Relaxed structures: I4/mmm CaO2(001) on R-3m MgAl2Se4(0001)

6 cells of CaO2(001) on 5 of MgAl2Se4(0001), with [010] along [10-10]; the film is strained by +2.5% and −1.4% in the plane and −0.3% along its normal. The learned potential PET-MAD placed the film on the substrate, for up to three pairs of terminations. DFT then relaxed up to 6 Å on each side of the interface, with the rest of the substrate held and the rest of the film rigid, and the same atoms of each slab alone.

The interface (20 Al, 36 Ca, 10 Mg, 72 O and 40 Se atoms), relaxed in r2SCAN+rVV10:
178
Lattice="0 6.7102 0 -9.6854 -3.3551 0 0 0 57.6" pbc="T T F"
Se -7.745 -2.251 7.21
Se -9.682 1.104 7.21
Se -5.808 1.104 7.21
Se -1.934 1.104 7.21
Se -3.871 4.459 7.21
Al -9.683 -1.133 8.27
Al -5.809 -1.133 8.27
Al -7.746 2.222 8.27
Al -3.872 2.222 8.27
Al -1.935 5.577 8.27
Se -5.81 -1.119 10.553
Se -7.747 2.236 10.553
Se -3.873 2.236 10.553
Se 0.001 2.236 10.553
Se -1.936 5.591 10.553
Mg -7.748 -2.237 11.987
Mg -5.811 1.118 11.987
Mg -1.937 1.118 11.987
Mg -3.874 4.473 11.987
Mg 0 4.473 11.987
Se -7.748 0 13.42
Se -3.874 0 13.42
Se 0 0 13.42
Se -5.811 3.355 13.42
Se -1.937 3.355 13.42
Al -7.748 0 15.704
Al -3.874 0 15.704
Al 0 0 15.704
Al -5.811 3.355 15.704
Al -1.937 3.355 15.704
Se -7.748 -2.237 16.757
Se -5.811 1.118 16.757
Se -1.937 1.118 16.757
Se -3.874 4.473 16.757
Se 0 4.474 16.757
Se -7.748 0 20.075
Se -3.874 0 20.075
Se 0 0 20.075
Se -5.811 3.355 20.075
Se -1.937 3.355 20.075
Al -7.748 -2.237 21.127
Al -5.811 1.118 21.127
Al -1.937 1.118 21.127
Al -3.874 4.473 21.127
Al 0 4.473 21.127
Se -7.748 -2.237 23.412
Se -5.811 1.118 23.412
Se -1.937 1.118 23.412
Se -3.874 4.473 23.412
Se 0 4.474 23.412
Mg -7.748 0 24.844
Mg -3.874 0 24.844
Mg 0 0 24.844
Mg -5.811 3.355 24.844
Mg -1.937 3.355 24.844
Se -5.811 -1.12 26.283
Se -7.746 2.238 26.279
Se -3.877 2.238 26.279
Se -0.004 2.236 26.283
Se -1.933 5.591 26.283
Al -5.812 -1.126 28.569
Al -7.749 2.232 28.564
Al -3.875 2.232 28.564
Al -0.002 2.229 28.569
Al -1.936 5.585 28.569
Se -7.754 0 29.606
Se -3.869 0 29.606
Se -5.812 3.35 29.625
Se -9.676 3.351 29.62
Se -1.948 3.35 29.62
O -7.443 -1.678 32.325
O -7.441 1.643 32.325
O -4.214 1.643 32.326
O -0.987 1.775 32.328
O -4.211 5.032 32.324
O -0.982 5.13 32.327
Ca -9.05 3.362 33.106
Ca -5.821 3.366 33.088
Ca -2.593 3.366 33.105
Ca -9.041 0.005 33.157
Ca -5.822 0.011 33.171
Ca -2.602 0.008 33.155
O -7.428 -1.659 33.828
O -0.968 1.62 33.823
O -7.432 1.738 33.826
O -4.206 1.739 33.826
O -0.987 4.977 33.823
O -4.212 5.053 33.827
O -9.088 0.106 35.628
O -5.867 0.086 35.627
O -2.642 0.098 35.627
O -5.865 3.44 35.626
O -9.104 3.46 35.627
O -2.628 3.453 35.626
Ca -7.449 -1.656 36.361
Ca -7.447 1.708 36.366
Ca -4.222 1.71 36.357
Ca -0.994 1.719 36.361
Ca -4.22 5.054 36.367
Ca -0.991 5.074 36.356
O -9.034 -0.029 37.11
O -5.806 -0.029 37.11
O -2.578 -0.029 37.11
O -9.034 3.326 37.11
O -5.806 3.326 37.11
O -2.578 3.326 37.11
O -7.42 -1.706 38.913
O -7.42 1.649 38.913
O -4.192 1.649 38.913
O -0.963 1.649 38.913
O -4.192 5.004 38.913
O -0.963 5.004 38.913
Ca -9.034 -0.029 39.665
Ca -5.806 -0.029 39.665
Ca -2.577 -0.029 39.665
Ca -9.034 3.326 39.665
Ca -5.806 3.327 39.665
Ca -2.577 3.327 39.665
O -7.42 -1.706 40.416
O -7.42 1.649 40.416
O -4.192 1.649 40.416
O -0.963 1.649 40.416
O -4.192 5.004 40.416
O -0.963 5.004 40.416
O -9.034 -0.029 42.219
O -5.806 -0.029 42.219
O -2.578 -0.029 42.219
O -9.034 3.327 42.219
O -5.806 3.326 42.219
O -2.578 3.326 42.219
Ca -7.42 -1.706 42.97
Ca -7.42 1.649 42.97
Ca -4.192 1.649 42.97
Ca -0.963 1.649 42.97
Ca -4.192 5.004 42.97
Ca -0.963 5.004 42.97
O -9.034 -0.029 43.722
O -5.806 -0.029 43.722
O -2.578 -0.029 43.722
O -9.034 3.326 43.722
O -5.806 3.326 43.722
O -2.578 3.326 43.722
O -7.42 -1.706 45.525
O -7.42 1.649 45.525
O -4.192 1.649 45.525
O -0.963 1.649 45.525
O -4.192 5.004 45.525
O -0.963 5.004 45.525
Ca -9.047 -0.029 46.259
Ca -5.818 -0.029 46.259
Ca -2.59 -0.029 46.259
Ca -9.047 3.327 46.259
Ca -5.818 3.326 46.259
Ca -2.59 3.327 46.259
O -7.44 -1.703 47.02
O -7.44 1.652 47.02
O -4.211 1.652 47.02
O -0.983 1.652 47.02
O -4.211 5.007 47.02
O -0.983 5.007 47.02
O -9.035 -0.033 48.853
O -5.807 -0.033 48.853
O -2.578 -0.033 48.853
O -9.035 3.322 48.853
O -5.807 3.322 48.853
O -2.578 3.322 48.853
Ca -7.425 -1.713 49.538
Ca -7.425 1.642 49.538
Ca -4.196 1.642 49.538
Ca -0.968 1.642 49.538
Ca -4.196 4.997 49.538
Ca -0.968 4.997 49.538
O -9.04 -0.038 50.361
O -5.812 -0.038 50.361
O -2.583 -0.038 50.361
O -9.04 3.317 50.361
O -5.812 3.317 50.361
O -2.583 3.317 50.361

The strained slab of I4/mmm CaO2(001) alone (36 Ca and 72 O atoms), relaxed in r2SCAN+rVV10:
108
Lattice="0 6.7102 0 -9.6854 -3.3551 0 0 0 32" pbc="T T F"
O -7.431 -1.653 6.987
O -7.432 1.702 6.988
O -4.204 1.704 6.988
O -0.975 1.724 6.988
O -4.203 5.059 6.988
O -0.975 5.079 6.988
Ca -9.046 0.017 7.798
Ca -5.818 0.018 7.8
Ca -2.59 0.017 7.798
Ca -9.046 3.373 7.8
Ca -5.818 3.373 7.798
Ca -2.59 3.372 7.8
O -7.433 -1.655 8.491
O -7.432 1.7 8.491
O -4.204 1.698 8.491
O -0.976 1.681 8.491
O -0.976 5.037 8.491
O -4.205 5.053 8.492
O -9.059 0.119 10.305
O -5.829 0.116 10.305
O -2.6 0.119 10.306
O -9.058 3.475 10.306
O -5.829 3.471 10.305
O -2.6 3.474 10.305
Ca -7.436 -1.632 11.032
Ca -7.436 1.723 11.03
Ca -4.208 1.723 11.031
Ca -0.979 1.726 11.03
Ca -4.208 5.078 11.03
Ca -0.979 5.081 11.03
O -9.043 -0.024 11.789
O -5.814 -0.024 11.789
O -2.586 -0.024 11.789
O -9.043 3.331 11.789
O -5.814 3.331 11.789
O -2.586 3.331 11.789
O -7.429 -1.701 13.592
O -7.429 1.654 13.592
O -4.2 1.654 13.592
O -0.972 1.654 13.592
O -4.2 5.009 13.592
O -0.972 5.009 13.592
Ca -9.043 -0.024 14.343
Ca -5.814 -0.024 14.343
Ca -2.586 -0.024 14.343
Ca -9.043 3.332 14.343
Ca -5.814 3.332 14.343
Ca -2.586 3.332 14.343
O -7.429 -1.701 15.094
O -7.429 1.654 15.094
O -4.2 1.654 15.094
O -0.972 1.654 15.094
O -4.2 5.009 15.094
O -0.972 5.009 15.094
O -9.043 -0.024 16.898
O -5.814 -0.024 16.898
O -2.586 -0.024 16.898
O -9.043 3.332 16.898
O -5.814 3.332 16.898
O -2.586 3.332 16.898
Ca -7.428 -1.701 17.649
Ca -7.428 1.654 17.649
Ca -4.2 1.654 17.649
Ca -0.972 1.654 17.649
Ca -4.2 5.009 17.649
Ca -0.972 5.009 17.649
O -9.043 -0.024 18.4
O -5.814 -0.024 18.4
O -2.586 -0.024 18.4
O -9.043 3.331 18.4
O -5.814 3.331 18.4
O -2.586 3.331 18.4
O -7.429 -1.701 20.203
O -7.429 1.654 20.203
O -4.2 1.654 20.203
O -0.972 1.654 20.203
O -4.2 5.009 20.203
O -0.972 5.009 20.203
Ca -9.055 -0.024 20.938
Ca -5.827 -0.024 20.938
Ca -2.598 -0.024 20.938
Ca -9.055 3.332 20.938
Ca -5.827 3.332 20.938
Ca -2.598 3.332 20.938
O -7.448 -1.698 21.698
O -7.448 1.657 21.698
O -4.22 1.657 21.698
O -0.991 1.657 21.698
O -4.22 5.012 21.698
O -0.991 5.012 21.698
O -9.043 -0.028 23.532
O -5.815 -0.028 23.532
O -2.586 -0.028 23.532
O -9.043 3.327 23.532
O -5.815 3.327 23.532
O -2.586 3.327 23.532
Ca -7.433 -1.708 24.217
Ca -7.433 1.647 24.217
Ca -4.204 1.647 24.217
Ca -0.976 1.647 24.217
Ca -4.204 5.002 24.217
Ca -0.976 5.002 24.217
O -9.049 -0.033 25.04
O -5.82 -0.033 25.04
O -2.591 -0.033 25.04
O -9.049 3.322 25.04
O -5.82 3.322 25.04
O -2.591 3.322 25.04
